Relaxed structures from a DFT study of interstitial O in amorphous In-Ga-Zn oxide (In:Ga:Zn = 1:1:2)

They can include metastable forms and reference structures, such as a clean host or a free molecule. Learned potentials proposed many of the starting structures, and made any amorphous part.

A periodic cell (Ga18In18O91Zn36), relaxed in r2SCAN:
163
Lattice="12.7258 0 0 0 12.7258 0 0 0 12.7258" pbc="T T T"
Zn 6.282 10.139 0.031
In 6.57 5.959 0.054
Zn 10.796 7.257 0.125
O 7.209 11.783 0.08
In 3.529 2.207 0.154
O 4.385 4.084 0.244
Ga 0.671 8.819 0.238
O 9.994 12.2 0.328
O 12.488 1.041 0.382
O 9.92 2.431 0.426
O 7.599 7.779 0.55
Zn 0.755 5.54 0.595
O 12.36 10.315 0.707
O 2.332 8.424 0.803
Ga 8.315 3.127 1.03
O 12.579 7.317 0.984
In 1.014 12.133 1.032
O 7.02 1.804 1.161
O 12.254 4.264 1.341
O 2.265 1.167 1.421
Zn 3.613 9.71 1.42
Zn 10.775 0.903 1.622
O 2.55 5.521 1.581
O 9.513 9.732 1.618
Zn 8.498 11.603 1.551
Zn 0.437 2.474 1.822
O 5.605 9.73 1.866
O 5.618 5.888 1.986
Ga 8.775 8.075 1.99
Ga 4.21 4.674 2.111
O 10.24 6.896 2.102
O 2.48 10.997 2.337
Zn 10.681 4.944 2.352
Zn 2.38 7.256 2.408
O 8.915 4.068 2.511
O 4.442 2.803 2.638
In 11.179 10.638 2.555
O 5.006 12.672 2.772
Zn 3.144 0.094 2.851
Zn 6.032 1.547 2.875
Zn 12.026 7.48 2.883
In 5.709 7.773 2.894
O 0.047 11.963 2.885
O 11.686 1.877 3.034
O 9.951 12.28 2.982
Ga 5.787 11.079 3.188
O 3.715 8.296 3.259
O 7.537 11.514 3.286
O 1.505 2.972 3.421
O 7.714 7.884 3.447
O 11.976 9.166 3.802
O 1 6.89 3.894
Ga 3.251 2.969 4.034
O 3.487 4.856 4.013
Ga 8.067 3.744 4.088
In 1.244 10.683 4.084
O 7.258 2.084 4.227
In 1.038 4.813 4.17
O 11.577 4.846 4.16
Zn 12.712 0.733 4.321
Ga 8.967 11.712 4.42
Zn 11.008 2.927 4.481
O 2.049 12.708 4.547
O 5.229 10.387 4.759
O 7.037 5.001 4.868
O 5.563 7.398 5.085
O 11.536 12.062 5.248
In 7.659 6.949 5.341
In 3.967 8.818 5.333
O 9.302 3.152 5.385
Zn 4.406 5.861 5.377
O 9.378 10.197 5.401
O 1.892 9.312 5.462
O 3.307 2.316 5.723
Zn 10.933 5.736 5.72
Ga 1.316 7.519 5.71
O 12.412 10.965 5.748
O 9.732 7.211 5.804
In 11.1 9.037 5.802
O 12.057 1.984 5.882
O 8.813 0.045 5.954
Ga 8.101 1.752 5.96
Ga 2.956 0.518 6.057
O 1.306 4.609 6.209
O 2.969 7.078 6.43
O 12.354 7.359 6.418
Zn 5.685 11.12 6.473
Zn 6.463 4.051 6.552
O 4.655 12.71 6.569
Zn 10.731 0.901 6.731
O 6.634 2.171 6.981
O 4.804 4.873 6.962
Zn 0.011 3.367 7.051
In 2.991 3.806 7.31
O 4.447 9.671 7.271
O 11.087 4.578 7.364
O 7.468 7.431 7.411
In 9.138 10.977 7.373
Zn 0.249 11.727 7.488
O 1.922 12.712 7.468
O 7.992 4.797 7.574
O 7.08 10.447 7.654
Ga 5.39 1.108 7.836
O 9.252 1.944 7.806
Zn 9.315 7.623 7.788
Zn 6.123 8.721 7.839
O 10.349 9.303 7.926
O 11.126 12.172 7.918
Ga 9.472 3.797 8.013
Zn 11.978 6.251 8.139
Zn 3.45 6.712 8.376
O 4.037 2.158 8.481
O 1.294 2.894 8.452
In 2.91 10.257 8.452
O 0.892 10.287 8.618
In 6.725 5.852 8.9
O 5.277 7.351 8.979
O 6.339 0.185 9.084
Zn 8.084 1.05 9.14
O 0.797 6.093 9.096
O 3.22 4.929 9.18
O 10.463 6.941 9.224
In 2.323 1.117 9.275
O 8.838 11.877 9.325
O 2.95 8.423 9.646
Zn 6.956 11.125 9.577
O 3.421 11.877 9.738
Ga 10.637 12.236 9.669
O 9.368 4.042 9.872
Zn 10.992 8.874 9.878
Zn 4.374 3.528 9.999
O 6.123 4.18 9.992
In 1.353 4.297 10.118
O 0.63 0.293 10.218
Ga 9.615 5.779 10.449
Zn 1.379 7.387 10.363
O 10.727 1.087 10.546
O 7.91 6.554 10.579
O 11.306 10.79 10.556
In 0.689 10.885 10.592
In 4.757 8.46 10.744
O 6.717 9.546 10.747
Zn 7.687 3.461 10.789
O 2.831 2.591 10.918
O 7.713 1.502 11.143
O 0.327 8.8 11.137
O 12.588 3.262 11.205
Ga 12.407 1.454 11.281
Zn 8.141 8.339 11.401
Ga 3.755 11.745 11.536
O 1.666 5.809 11.636
O 10.043 8.642 11.657
Zn 9.409 0.924 11.935
O 10.593 5.608 11.955
O 4.901 6.869 12.008
O 4.422 10.119 12.102
O 2.017 11.402 12.113
O 4.703 0.53 12.188
Ga 6.554 0.712 12.434
Zn 11.163 3.826 12.396
Zn 3.414 5.741 12.389
Zn 10.528 10.43 12.406
O 7.761 4.348 12.534

A periodic cell (Ga18In18O91Zn36), relaxed in HSE06:
163
Lattice="12.7258 0 0 0 12.7258 0 0 0 12.7258" pbc="T T T"
Zn 6.252 10.174 0.029
In 3.508 2.187 0.112
In 6.573 5.963 0.11
Zn 10.801 7.253 0.115
O 7.202 11.796 0.094
Ga 0.683 8.831 0.248
O 4.362 4.042 0.276
O 9.989 12.198 0.32
O 12.497 1.036 0.384
O 9.913 2.436 0.422
Zn 0.768 5.553 0.603
O 7.623 7.751 0.558
O 12.365 10.32 0.716
O 2.328 8.434 0.836
Ga 8.312 3.127 1.03
O 12.581 7.329 0.976
In 1.022 12.143 1.038
O 7.014 1.813 1.161
O 12.248 4.274 1.327
O 2.278 1.174 1.41
Zn 3.613 9.705 1.456
Zn 10.78 0.896 1.615
O 2.561 5.529 1.578
O 9.524 9.72 1.624
Zn 8.509 11.585 1.55
Zn 0.421 2.492 1.831
O 5.606 9.73 1.875
O 5.591 5.897 2
Ga 8.782 8.071 2
Ga 4.197 4.659 2.125
O 10.242 6.894 2.094
Zn 10.675 4.945 2.349
O 2.48 11.014 2.339
Zn 2.389 7.25 2.425
O 8.909 4.06 2.514
In 11.189 10.629 2.551
O 4.454 2.821 2.703
Zn 3.159 0.104 2.842
O 5.02 12.667 2.797
Zn 6.026 1.558 2.882
Zn 12.025 7.487 2.873
In 5.708 7.774 2.911
O 0.052 11.953 2.881
O 11.682 1.871 3.035
O 9.965 12.259 2.978
Ga 5.803 11.077 3.198
O 3.729 8.296 3.267
O 7.551 11.5 3.29
O 1.501 3.002 3.418
O 7.709 7.867 3.444
O 11.946 9.159 3.804
O 0.994 6.885 3.896
O 3.453 4.877 4.018
Ga 3.234 2.994 4.056
Ga 8.068 3.738 4.092
In 1.258 10.719 4.085
O 7.27 2.081 4.227
In 1.025 4.82 4.194
O 11.574 4.846 4.157
Zn 12.699 0.73 4.322
Ga 8.978 11.716 4.416
Zn 11.01 2.927 4.486
O 2.057 12.719 4.545
O 5.244 10.376 4.763
O 7.051 5 4.873
O 5.56 7.401 5.088
In 7.654 6.94 5.335
In 3.969 8.827 5.329
O 11.561 12.05 5.258
O 9.299 3.15 5.383
Zn 4.379 5.878 5.38
O 1.903 9.321 5.414
O 9.388 10.212 5.406
O 3.282 2.325 5.731
Zn 10.913 5.726 5.717
Ga 1.311 7.549 5.692
O 12.411 10.968 5.736
O 9.728 7.212 5.785
In 11.09 9.04 5.79
O 8.821 0.051 5.947
O 12.041 1.984 5.888
Ga 8.1 1.754 5.959
Ga 2.943 0.531 6.063
O 1.292 4.603 6.217
O 2.956 7.105 6.424
O 12.357 7.385 6.412
Zn 5.665 11.122 6.479
Zn 6.443 4.056 6.558
O 4.636 12.713 6.573
Zn 10.723 0.9 6.743
O 4.767 4.86 6.941
O 6.623 2.167 6.962
Zn 0 3.36 7.06
In 2.968 3.799 7.31
O 4.44 9.662 7.271
O 11.073 4.584 7.362
O 7.472 7.423 7.391
In 9.133 10.98 7.364
O 1.885 0.047 7.46
Zn 0.264 11.709 7.483
O 7.977 4.792 7.579
O 7.081 10.444 7.648
Ga 5.385 1.109 7.828
O 9.238 1.951 7.805
Zn 9.319 7.621 7.763
Zn 6.13 8.711 7.817
O 10.334 9.312 7.909
O 11.135 12.167 7.916
Ga 9.46 3.8 8.01
Zn 11.99 6.262 8.12
Zn 3.486 6.699 8.364
O 4.028 2.147 8.472
O 1.287 2.902 8.461
In 2.942 10.209 8.504
O 0.935 10.294 8.627
In 6.753 5.859 8.916
O 5.304 7.347 8.982
O 6.338 0.179 9.064
Zn 8.078 1.041 9.144
O 0.759 6.081 9.141
O 3.201 4.926 9.162
O 10.467 6.95 9.203
In 2.31 1.122 9.263
O 8.847 11.872 9.31
Zn 6.966 11.118 9.563
O 2.985 8.39 9.661
O 3.412 11.86 9.736
Ga 10.644 12.226 9.659
O 9.359 4.053 9.864
Zn 10.959 8.885 9.858
Zn 4.372 3.532 9.957
O 6.125 4.182 9.966
In 1.347 4.296 10.119
O 0.642 0.291 10.228
Ga 9.634 5.786 10.428
Zn 1.392 7.373 10.383
O 10.736 1.065 10.548
O 11.321 10.785 10.542
O 7.941 6.565 10.553
In 0.697 10.889 10.591
Zn 7.677 3.48 10.8
In 4.785 8.432 10.758
O 6.716 9.543 10.76
O 2.832 2.583 10.898
O 7.704 1.508 11.146
O 12.594 3.245 11.199
O 0.378 8.82 11.152
Ga 12.41 1.444 11.283
Zn 8.142 8.329 11.414
Ga 3.746 11.736 11.532
O 1.688 5.785 11.641
O 10.048 8.65 11.649
Zn 9.41 0.931 11.932
O 10.591 5.609 11.94
O 4.927 6.833 11.996
O 4.412 10.108 12.081
O 2.01 11.418 12.116
O 4.702 0.521 12.182
Ga 6.551 0.721 12.441
Zn 11.171 3.83 12.381
Zn 3.431 5.715 12.402
Zn 10.551 10.433 12.401
O 7.734 4.352 12.551

A periodic cell (Ga18In18O91Zn36, charge -1, net moment 1 μB), relaxed in r2SCAN:
163
Lattice="12.7258 0 0 0 12.7258 0 0 0 12.7258" pbc="T T T"
In 6.552 5.928 0.045
Zn 6.31 10.101 0.034
In 3.51 2.204 0.146
Zn 10.83 7.183 0.114
O 7.225 11.783 0.144
O 9.941 12.162 0.22
O 12.454 0.941 0.341
O 4.379 4.069 0.283
Ga 0.666 8.784 0.331
O 9.925 2.384 0.387
O 7.537 7.778 0.536
Zn 0.764 5.56 0.628
O 12.347 10.301 0.773
O 2.348 8.454 0.866
Ga 8.324 3.102 1.004
O 12.578 7.282 1.074
In 0.98 12.091 1.109
O 7.023 1.796 1.201
O 12.276 4.207 1.272
O 2.198 1.235 1.445
Zn 3.628 9.734 1.519
Zn 8.578 11.634 1.517
Zn 10.847 0.874 1.565
O 2.556 5.526 1.633
O 9.515 9.729 1.562
Zn 0.498 2.528 1.777
Ga 8.783 8.051 1.931
O 5.664 9.787 1.869
O 5.632 5.873 1.994
O 10.147 6.805 1.961
Ga 4.215 4.673 2.152
Zn 10.688 4.847 2.342
O 2.463 11.054 2.391
O 8.917 4.002 2.485
Zn 2.424 7.295 2.464
In 11.195 10.514 2.644
O 4.436 2.797 2.693
Zn 3.197 0.135 2.813
O 9.975 12.231 2.814
O 5.055 12.718 2.842
Zn 6.074 1.609 2.948
In 5.767 7.782 2.861
O 11.726 1.904 2.955
O 12.706 12.022 2.993
Zn 11.966 7.22 3.055
O 3.812 8.379 3.218
Ga 5.882 11.123 3.177
O 7.62 11.678 3.183
O 7.758 7.91 3.429
O 1.466 2.941 3.559
O 11.923 8.99 3.78
O 11.739 5.377 3.932
O 1.236 6.974 4.002
Ga 3.258 2.98 4.102
Ga 8.123 3.81 4.127
O 3.499 4.852 4.06
Zn 0.378 1.103 4.23
In 1.085 4.902 4.232
In 1.229 10.801 4.223
O 7.29 2.169 4.345
O 2.136 0.099 4.532
Zn 10.718 2.43 4.458
Ga 8.94 11.968 4.478
O 6.976 5.003 4.844
O 5.471 10.378 4.759
O 5.591 7.386 5.047
O 9.618 0.892 5.17
O 9.601 3.76 5.221
In 7.681 6.927 5.311
In 4.113 8.892 5.316
O 9.597 10.449 5.323
Zn 4.417 5.885 5.441
O 2.099 9.414 5.481
Zn 10.617 5.414 5.563
O 12.457 10.893 5.673
O 12.189 1.911 5.826
O 3.379 2.315 5.779
O 9.768 7.152 5.78
Ga 1.434 7.661 5.762
In 11.242 9.14 5.834
Ga 7.944 1.397 5.994
Ga 3.016 0.515 6.105
O 7.705 12.261 6.07
O 1.345 4.584 6.247
Zn 5.981 11.208 6.438
Zn 6.474 3.962 6.505
O 3.056 7.108 6.488
O 12.514 7.562 6.533
O 4.65 12.623 6.656
Zn 10.799 1 6.802
Zn 0.033 3.346 7.024
O 4.855 4.848 6.998
O 6.608 2.114 7.057
In 3.021 3.801 7.347
O 4.524 9.705 7.262
In 9.046 10.938 7.326
Zn 0.247 11.609 7.338
O 11.125 4.519 7.368
O 7.448 7.354 7.384
O 7.984 4.724 7.55
O 1.921 12.671 7.45
O 9.205 1.904 7.715
Zn 9.323 7.58 7.702
O 7.114 10.262 7.829
O 11.102 12.155 7.813
Ga 5.368 1.038 7.911
Zn 6.091 8.645 7.856
O 10.289 9.302 7.891
Ga 9.48 3.762 7.973
Zn 12.025 6.279 7.961
Zn 3.451 6.736 8.416
In 2.936 10.284 8.366
O 4.028 2.124 8.526
O 1.296 2.868 8.457
O 0.921 10.28 8.612
In 6.715 5.803 8.854
O 5.285 7.315 9.042
Zn 8.06 1.009 9.124
O 10.478 6.915 9.138
O 6.323 0.129 9.167
O 3.197 4.931 9.197
O 0.697 6.068 9.156
In 2.293 1.081 9.262
O 8.85 11.877 9.308
O 2.946 8.43 9.641
Zn 6.983 11.066 9.627
Ga 10.666 12.168 9.59
O 9.377 3.99 9.838
Zn 10.902 8.848 9.8
O 3.39 11.863 9.759
Zn 4.352 3.519 10.017
O 6.098 4.179 10.022
In 1.315 4.29 10.115
O 0.605 0.237 10.177
Ga 9.662 5.753 10.365
Zn 1.353 7.379 10.361
O 10.728 1.027 10.484
O 7.943 6.499 10.534
O 11.321 10.736 10.522
In 0.731 10.835 10.589
Zn 7.688 3.468 10.761
In 4.732 8.46 10.773
O 6.729 9.516 10.837
O 2.814 2.574 10.93
Ga 12.4 1.387 11.246
O 7.681 1.504 11.158
O 12.593 3.186 11.189
O 0.394 8.8 11.228
Zn 8.15 8.262 11.384
O 10.059 8.579 11.624
Ga 3.736 11.734 11.554
O 1.666 5.784 11.655
Zn 9.402 0.929 11.851
O 10.664 5.573 11.855
O 4.88 6.859 12.034
O 4.422 10.127 12.127
O 1.995 11.462 12.149
O 4.699 0.513 12.245
Zn 11.169 3.797 12.346
Zn 3.402 5.728 12.42
Zn 10.569 10.343 12.397
Ga 6.549 0.712 12.472
O 7.763 4.329 12.519

A periodic cell (Ga18In18O91Zn36, charge -1, net moment 1 μB), relaxed in HSE06:
163
Lattice="12.7258 0 0 0 12.7258 0 0 0 12.7258" pbc="T T T"
Zn 6.279 10.143 0.029
In 3.491 2.184 0.103
In 6.556 5.931 0.101
Zn 10.83 7.178 0.107
O 7.231 11.796 0.141
O 12.487 0.949 0.335
O 4.355 4.029 0.31
Ga 0.677 8.783 0.324
O 9.962 12.166 0.262
O 9.921 2.393 0.386
O 7.557 7.749 0.549
Zn 0.774 5.569 0.629
O 12.355 10.294 0.756
O 2.343 8.467 0.893
Ga 8.322 3.103 1.003
O 12.578 7.288 1.063
In 0.99 12.097 1.109
O 7.024 1.8 1.198
O 12.277 4.21 1.258
O 2.217 1.247 1.44
Zn 10.873 0.886 1.548
Zn 8.583 11.623 1.519
O 2.565 5.534 1.623
Zn 3.622 9.732 1.559
O 9.518 9.717 1.567
Zn 0.495 2.533 1.777
Ga 8.788 8.044 1.945
O 5.664 9.791 1.874
O 5.607 5.88 2.006
O 10.147 6.802 1.953
Ga 4.202 4.662 2.158
Zn 10.687 4.846 2.337
O 2.468 11.082 2.394
O 8.91 4.002 2.483
Zn 2.428 7.291 2.474
In 11.214 10.481 2.608
Zn 3.216 0.15 2.804
O 4.451 2.82 2.753
O 9.989 12.203 2.839
Zn 6.072 1.623 2.947
In 5.769 7.782 2.878
O 5.074 12.716 2.86
O 11.742 1.886 2.966
O 12.691 11.983 2.962
Zn 11.955 7.213 3.052
O 3.827 8.371 3.22
Ga 5.897 11.122 3.179
O 7.644 11.66 3.186
O 7.751 7.893 3.431
O 1.469 2.966 3.566
O 11.85 8.971 3.789
O 11.74 5.368 3.928
O 1.221 6.972 3.998
Ga 3.254 3.012 4.125
Ga 8.121 3.809 4.127
O 3.464 4.878 4.056
In 1.231 10.855 4.226
Zn 0.418 1.189 4.262
O 7.301 2.168 4.341
In 1.072 4.913 4.251
O 2.132 0.128 4.527
Zn 10.708 2.398 4.461
Ga 8.925 11.944 4.51
O 6.984 5.002 4.848
O 5.48 10.374 4.756
O 5.588 7.396 5.054
O 9.608 0.869 5.173
O 9.598 3.746 5.207
In 7.673 6.916 5.314
In 4.112 8.907 5.307
Zn 4.388 5.908 5.437
O 2.105 9.421 5.404
O 9.591 10.448 5.363
Zn 10.604 5.399 5.553
Ga 1.426 7.696 5.739
O 12.479 10.879 5.682
O 12.168 1.921 5.844
O 3.361 2.326 5.785
O 9.75 7.13 5.769
In 11.246 9.161 5.837
Ga 7.934 1.394 5.987
Ga 3.008 0.532 6.11
O 7.698 12.259 6.077
O 1.332 4.577 6.249
Zn 5.966 11.213 6.438
Zn 6.449 3.973 6.518
O 3.041 7.141 6.479
O 12.518 7.591 6.53
O 4.633 12.628 6.656
Zn 10.781 0.988 6.806
O 6.595 2.111 7.038
Zn 0.016 3.353 7.041
O 4.806 4.836 6.965
In 2.996 3.796 7.346
O 4.51 9.694 7.256
In 9.027 10.923 7.342
Zn 0.268 11.61 7.345
O 1.882 0.023 7.437
O 11.107 4.526 7.368
O 7.453 7.35 7.375
O 7.969 4.722 7.554
O 9.193 1.908 7.712
Zn 9.334 7.57 7.678
Zn 6.091 8.633 7.833
O 7.1 10.262 7.831
O 11.116 12.155 7.82
Ga 5.365 1.04 7.904
O 10.278 9.304 7.887
Ga 9.467 3.765 7.969
Zn 12.036 6.29 7.953
Zn 3.486 6.721 8.395
In 2.974 10.231 8.432
O 4.019 2.115 8.515
O 1.292 2.881 8.465
O 0.969 10.296 8.623
In 6.752 5.817 8.877
O 5.308 7.307 9.043
Zn 8.058 0.999 9.127
O 10.482 6.918 9.126
O 6.322 0.128 9.153
In 2.283 1.089 9.249
O 3.185 4.929 9.182
O 0.676 6.062 9.178
O 8.857 11.87 9.302
Zn 6.98 11.062 9.624
Ga 10.672 12.162 9.585
O 2.983 8.402 9.657
O 9.367 3.998 9.829
Zn 10.88 8.85 9.792
O 3.391 11.855 9.754
Zn 4.354 3.524 9.974
O 6.106 4.174 9.983
In 1.312 4.294 10.11
O 0.619 0.237 10.182
Ga 9.68 5.754 10.349
Zn 1.369 7.367 10.368
O 10.735 0.999 10.504
O 7.972 6.505 10.518
O 11.33 10.735 10.515
In 0.73 10.842 10.59
Zn 7.68 3.48 10.771
In 4.763 8.43 10.786
O 6.727 9.509 10.848
O 2.817 2.567 10.908
Ga 12.409 1.382 11.243
O 7.681 1.504 11.161
O 12.596 3.177 11.168
O 0.434 8.812 11.226
Zn 8.148 8.252 11.402
Ga 3.729 11.727 11.546
O 10.059 8.585 11.62
O 1.683 5.767 11.653
O 10.657 5.571 11.848
Zn 9.403 0.928 11.865
O 4.905 6.821 12.021
O 4.414 10.117 12.098
O 1.99 11.474 12.144
O 4.699 0.505 12.239
Zn 11.184 3.798 12.33
Zn 3.416 5.702 12.427
Zn 10.582 10.345 12.391
Ga 6.548 0.718 12.474
O 7.731 4.327 12.534

A periodic cell (Ga18In18O91Zn36, charge -1, net moment 1 μB), relaxed in HSE06:
163
Lattice="12.7258 0 0 0 12.7258 0 0 0 12.7258" pbc="T T T"
Zn 6.267 10.152 0.023
In 3.487 2.184 0.103
In 6.552 5.927 0.098
Zn 10.829 7.187 0.106
O 7.225 11.796 0.093
O 12.512 0.974 0.331
O 4.35 4.029 0.309
Ga 0.683 8.778 0.313
O 9.984 12.178 0.291
O 9.92 2.398 0.376
Zn 0.77 5.567 0.625
O 7.558 7.741 0.552
O 12.361 10.289 0.746
O 2.347 8.467 0.887
Ga 8.321 3.1 0.998
O 12.579 7.29 1.06
In 0.992 12.101 1.108
O 7.019 1.799 1.189
O 12.273 4.208 1.255
O 2.229 1.237 1.447
Zn 10.874 0.884 1.519
Zn 8.569 11.586 1.491
O 2.56 5.534 1.623
Zn 3.624 9.735 1.559
O 9.514 9.712 1.573
Zn 0.485 2.527 1.767
Ga 8.786 8.034 1.947
O 5.676 9.799 1.875
O 5.603 5.88 2.006
O 10.15 6.8 1.954
Ga 4.2 4.662 2.156
Zn 10.684 4.842 2.334
O 2.462 11.08 2.395
O 8.909 3.995 2.481
Zn 2.429 7.294 2.47
In 11.226 10.447 2.59
O 4.452 2.819 2.75
Zn 3.227 0.142 2.805
Zn 6.076 1.623 2.943
In 5.771 7.782 2.875
O 10.021 12.181 2.898
O 5.085 12.71 2.871
O 11.731 1.865 2.96
O 12.675 11.969 2.952
Zn 11.958 7.204 3.052
O 3.83 8.377 3.213
Ga 5.923 11.124 3.185
O 7.672 11.682 3.187
O 7.752 7.892 3.434
O 1.464 2.961 3.559
O 11.847 8.957 3.796
O 11.741 5.362 3.926
O 1.224 6.973 3.996
Ga 3.252 3.008 4.119
Ga 8.122 3.808 4.126
O 3.459 4.874 4.053
In 1.076 4.913 4.247
In 1.225 10.858 4.227
Zn 0.425 1.208 4.265
O 7.301 2.167 4.343
O 2.127 0.127 4.524
Zn 10.701 2.389 4.456
Ga 8.919 11.929 4.546
O 6.987 5.003 4.848
O 5.504 10.367 4.759
O 5.585 7.393 5.049
O 9.604 0.864 5.183
O 9.6 3.742 5.205
In 7.672 6.918 5.317
In 4.117 8.91 5.301
Zn 4.384 5.908 5.434
O 2.108 9.424 5.4
O 9.573 10.429 5.391
Zn 10.605 5.396 5.551
Ga 1.427 7.698 5.736
O 12.472 10.876 5.681
O 12.165 1.924 5.842
O 3.356 2.322 5.78
O 9.751 7.128 5.775
In 11.24 9.155 5.843
Ga 7.932 1.395 5.992
Ga 3.006 0.528 6.108
O 7.694 12.26 6.096
O 1.334 4.574 6.244
Zn 5.965 11.209 6.449
Zn 6.45 3.974 6.516
O 3.041 7.142 6.476
O 12.52 7.591 6.529
O 4.632 12.626 6.658
Zn 10.779 0.994 6.811
O 6.593 2.113 7.039
Zn 0.015 3.356 7.039
O 4.804 4.833 6.959
In 2.997 3.794 7.343
O 4.511 9.695 7.252
Zn 0.263 11.61 7.343
O 1.88 0.02 7.434
O 11.107 4.527 7.367
O 7.452 7.354 7.377
In 9.024 10.915 7.367
O 7.968 4.724 7.554
O 9.192 1.911 7.717
Zn 9.333 7.567 7.684
Zn 6.089 8.634 7.841
O 11.113 12.156 7.821
Ga 5.365 1.039 7.905
O 10.281 9.299 7.901
O 7.094 10.263 7.85
Ga 9.466 3.767 7.971
Zn 12.035 6.291 7.953
Zn 3.482 6.72 8.391
In 2.974 10.234 8.427
O 4.018 2.115 8.513
O 1.292 2.881 8.46
O 0.969 10.297 8.619
In 6.75 5.817 8.878
O 5.303 7.303 9.041
Zn 8.058 1.001 9.133
O 10.486 6.917 9.13
O 6.32 0.132 9.159
In 2.282 1.089 9.246
O 3.187 4.927 9.178
O 0.686 6.064 9.165
O 8.858 11.873 9.316
Zn 6.976 11.067 9.642
Ga 10.676 12.171 9.587
O 2.983 8.405 9.652
O 9.368 4.002 9.829
Zn 10.884 8.85 9.8
O 3.389 11.855 9.752
Zn 4.354 3.523 9.974
O 6.106 4.174 9.983
In 1.315 4.296 10.105
O 0.616 0.241 10.177
Ga 9.677 5.756 10.352
Zn 1.369 7.368 10.36
O 10.736 1.007 10.506
O 7.971 6.51 10.517
O 11.334 10.742 10.512
In 0.732 10.845 10.584
Zn 7.682 3.48 10.771
In 4.758 8.428 10.786
O 6.718 9.501 10.848
O 2.814 2.57 10.907
Ga 12.411 1.392 11.237
O 7.687 1.509 11.158
O 12.591 3.188 11.157
O 0.43 8.81 11.216
Zn 8.146 8.255 11.407
Ga 3.725 11.729 11.545
O 1.679 5.77 11.649
O 10.056 8.6 11.626
O 10.656 5.578 11.85
Zn 9.402 0.911 11.87
O 4.901 6.82 12.02
O 4.403 10.116 12.1
O 1.986 11.476 12.141
O 4.692 0.508 12.234
Zn 11.179 3.802 12.323
Zn 3.411 5.704 12.427
Zn 10.585 10.372 12.382
Ga 6.544 0.718 12.461
O 7.731 4.33 12.532
